Relaxed structures: I-4 InPS4(100) on Fm-3m MgO(100)

1 cell of InPS4(100) on 6 of MgO(100), with [010] along [011]; the film is strained by +5.0% and −2.0% in the plane and +0.1% along its normal. The learned potential PET-MAD placed the film on the substrate, for up to three pairs of terminations. DFT then relaxed up to 6 Å on each side of the interface, with the rest of the substrate held and the rest of the film rigid, and the same atoms of each slab alone.

The interface (7 In, 54 Mg, 54 O, 7 P and 28 S atoms), relaxed in r2SCAN+rVV10:
150
Lattice="5.9181 0 0 0 8.8772 0 0 0 51.84" pbc="T T F"
Mg 2.956 0 6.596
Mg 5.915 0 6.596
O 1.477 1.479 6.58
O 4.436 1.479 6.58
Mg 2.956 2.959 6.596
Mg 5.915 2.959 6.596
O 1.477 4.438 6.58
O 4.436 4.438 6.58
Mg 2.956 5.918 6.596
Mg 5.915 5.918 6.596
O 1.477 7.397 6.58
O 4.436 7.397 6.58
O 2.956 -0.001 8.703
O 5.915 -0.001 8.703
Mg 1.477 1.479 8.684
Mg 4.436 1.479 8.684
O 2.956 2.958 8.703
O 5.915 2.958 8.703
Mg 1.477 4.439 8.684
Mg 4.436 4.439 8.684
O 2.956 5.918 8.703
O 5.915 5.918 8.703
Mg 1.477 7.397 8.684
Mg 4.436 7.397 8.684
Mg 2.957 0 10.778
Mg 5.916 0 10.778
O 1.478 1.479 10.796
O 4.437 1.479 10.796
Mg 2.957 2.959 10.778
Mg 5.916 2.959 10.778
O 1.478 4.438 10.796
O 4.437 4.438 10.796
Mg 2.957 5.918 10.778
Mg 5.916 5.918 10.778
O 1.478 7.397 10.796
O 4.437 7.397 10.796
O 0 0 12.878
O 2.959 0 12.878
Mg 1.48 1.48 12.878
Mg 4.439 1.48 12.878
O 0 2.959 12.878
O 2.959 2.959 12.878
Mg 1.48 4.439 12.878
Mg 4.439 4.439 12.878
O 0 5.918 12.878
O 2.959 5.918 12.878
Mg 1.48 7.398 12.878
Mg 4.439 7.398 12.878
Mg 0 0 14.971
Mg 2.959 0 14.971
O 1.48 1.48 14.971
O 4.439 1.48 14.971
Mg 0 2.959 14.971
Mg 2.959 2.959 14.971
O 1.48 4.439 14.971
O 4.439 4.439 14.971
Mg 0 5.918 14.971
Mg 2.959 5.918 14.971
O 1.48 7.398 14.971
O 4.439 7.398 14.971
O 0 0 17.063
O 2.959 0 17.063
Mg 1.48 1.48 17.063
Mg 4.439 1.48 17.063
O 0 2.959 17.063
O 2.959 2.959 17.063
Mg 1.48 4.439 17.063
Mg 4.439 4.439 17.063
O 0 5.918 17.063
O 2.959 5.918 17.063
Mg 1.48 7.398 17.063
Mg 4.439 7.398 17.063
Mg 0 0.001 19.162
Mg 2.96 0.001 19.161
O 1.48 1.481 19.164
O 4.438 1.48 19.163
Mg 2.96 2.96 19.163
Mg 5.917 2.96 19.163
O 1.479 4.439 19.164
O 4.438 4.439 19.163
Mg 2.959 5.919 19.162
Mg 5.917 5.919 19.161
O 1.479 7.399 19.162
O 4.438 7.399 19.161
O 2.962 -0.001 21.258
O 5.917 0.001 21.26
Mg 1.482 1.484 21.264
Mg 4.438 1.482 21.268
O 2.962 2.961 21.264
O 5.914 2.958 21.262
Mg 1.477 4.44 21.265
Mg 4.437 4.44 21.266
O 2.959 5.922 21.259
O 5.915 5.923 21.255
Mg 1.479 7.397 21.263
Mg 4.438 7.397 21.262
Mg 2.953 5.922 23.348
Mg 5.916 5.922 23.345
Mg 0.004 8.87 23.339
Mg 2.961 8.873 23.341
O 1.492 1.474 23.362
O 4.44 1.473 23.405
Mg 2.954 2.967 23.367
Mg 5.917 2.971 23.357
O 1.466 4.449 23.359
O 4.438 4.447 23.384
O 1.479 7.4 23.389
O 4.438 7.399 23.389
S 0.251 2.066 26.023
S 2.976 3.96 26.163
P 1.441 3.226 27.232
In 4.367 2.337 27.725
S 0.031 4.583 28.034
S 2.918 6.896 28.614
S 2.179 2.191 28.846
S 5.378 0.181 28.879
In 1.145 5.801 29.979
P 4.074 7.949 29.958
S 2.718 0.033 31.169
S 5.166 6.768 31.254
S 5.878 2.409 31.483
S 2.448 4.569 31.72
In 4.058 1.335 32.817
P 1.101 3.487 32.815
S 5.675 4.57 33.912
S 2.227 2.407 34.146
S 2.933 6.845 34.31
S 5.407 0.13 34.541
In 1.099 5.773 35.638
P 4.06 7.926 35.637
S 2.716 0.131 36.733
S 5.186 6.845 36.968
S 5.892 2.406 37.131
S 2.448 4.569 37.363
In 4.058 1.335 38.46
P 1.101 3.487 38.458
S 5.675 4.57 39.554
S 2.227 2.407 39.789
S 2.933 6.845 39.953
S 5.414 0.06 40.108
In 1.084 5.82 41.252
P 4.056 7.961 41.286
S 2.77 0.2 42.378
S 0.107 2.106 42.55
S 5.172 6.843 42.606
S 2.243 4.558 43.163
In 3.808 2.347 43.555
P 0.847 3.269 44.081
S 5.264 4.106 45.066
S 2.06 2.189 45.327

The strained slab of I-4 InPS4(100) alone (7 In, 7 P and 28 S atoms), relaxed in r2SCAN+rVV10:
42
Lattice="5.9181 0 0 0 8.8772 0 0 0 33.6" pbc="T T F"
S 0.174 2.2 7.104
S 2.891 4.103 7.337
P 1.379 3.295 8.342
In 4.321 2.384 8.851
S 5.88 4.596 9.24
S 2.9 6.924 9.791
S 2.123 2.186 9.915
S 5.349 0.241 10.026
P 4.054 8.004 11.116
In 1.127 5.823 11.159
S 2.707 0.095 12.331
S 5.163 6.841 12.418
S 5.871 2.444 12.669
S 2.438 4.603 12.906
In 4.048 1.369 14.003
P 1.092 3.521 14.001
S 5.665 4.604 15.098
S 2.217 2.441 15.332
S 2.923 6.879 15.496
S 5.398 0.165 15.727
In 1.089 5.808 16.824
P 4.051 7.96 16.823
S 2.706 0.165 17.919
S 5.177 6.88 18.154
S 5.882 2.44 18.317
S 2.438 4.603 18.549
In 4.048 1.369 19.646
P 1.092 3.521 19.644
S 5.665 4.604 20.741
S 2.217 2.441 20.975
S 2.923 6.879 21.139
S 5.405 0.095 21.294
In 1.074 5.854 22.438
P 4.047 7.995 22.472
S 2.761 0.234 23.564
S 0.098 2.14 23.735
S 5.162 6.877 23.792
S 2.234 4.592 24.349
In 3.798 2.382 24.741
P 0.838 3.304 25.267
S 5.254 4.14 26.252
S 2.051 2.223 26.513
